Tetragonal CaLaSe2 from first principles

This crystal was built from CaYSe2 (P4/mmm; itself a constructed crystal) by replacing Y by La.

We optimised the atoms and lattice with plane-wave r2SCAN in our DFT code, keeping the symmetry. For comparison we relaxed it with PBEsol (our DFT code).

Computing times, on virtual CPUs of a shared AMD EPYC server
Method | k-points | One run
r2SCAN (our DFT code) | 9×9×7 | 26 s on 1 CPU
PBEsol (our DFT code) | 9×9×7 | 18 s on 1 CPU
SCAN+rVV10 (VASP) | 9×9×7 | not given
revTPSS (VASP) | 9×9×7 | not given
HSE06 (our DFT code) | 7×7×6 | 32 s on 4 CPUs
M06-SX (VASP) | 8×8×6 | not given
One run is the wall time to compute the 4-atom cell from scratch, at fixed geometry with those k-points, plus any analysis of its bands, orbitals and charges, which differs between methods. M06-SX (VASP) takes its exact exchange from every second k-point along each axis.

The plasma energy is the unscreened one, from the bands' slopes on the Fermi surface, which was sampled on a fine grid of its own, and not on the k-mesh. It is not the plasmon's energy, which is shifted by transitions between bands. Among metals that have been measured, Drude fits to optical data mostly come within 10% of such values for simple and noble metals. They are up to about 40% lower for transition metals and their compounds, and lower still for strongly correlated ones. The mean over directions is a root mean square. The resistivity is only the part that phonons cause in a perfect, ordered crystal, by the Boltzmann equation with harmonic phonons and no thermal expansion. In tests, half of 74 compounds measured 1.1 to 2 times r2SCAN's value, or 1.2 to 2.1 times PBEsol's, in part from their defects. A quarter measured more, carbides often several times as much, and a few about a third less than was computed. The mean over directions is the inverse of the mean conductivity, and is near a polycrystal's value.

data_CaLaSe2
_symmetry_space_group_name_H-M 'P4/mmm'
_symmetry_Int_Tables_number 123
_cell_length_a 4.263
_cell_length_b 4.263
_cell_length_c 6.051
_cell_angle_alpha 90
_cell_angle_beta 90
_cell_angle_gamma 90
loop_
_atom_site_label
_atom_site_fract_x
_atom_site_fract_y
_atom_site_fract_z
Ca1 0 0 0
Se1 0 0 0.5
Se2 0.5 0.5 0
La1 0.5 0.5 0.5

At 0 K, r2SCAN finds no imaginary vibration in a supercell of 72 atoms.

Formation energy (eV/atom): r2SCAN gives −2.244, PBEsol gives −2.000
Volume per atom (Å³): r2SCAN gives 27.49, PBEsol gives 26.43
Resistivity from phonons at 300 K (mean over directions), in μΩ cm: r2SCAN gives 18.2, PBEsol gives 16.1
Drude plasma energy (mean over directions), in eV: r2SCAN gives 4.20, PBEsol gives 4.23

It has no band gap in r2SCAN. It has none in HSE06 or M06-SX either.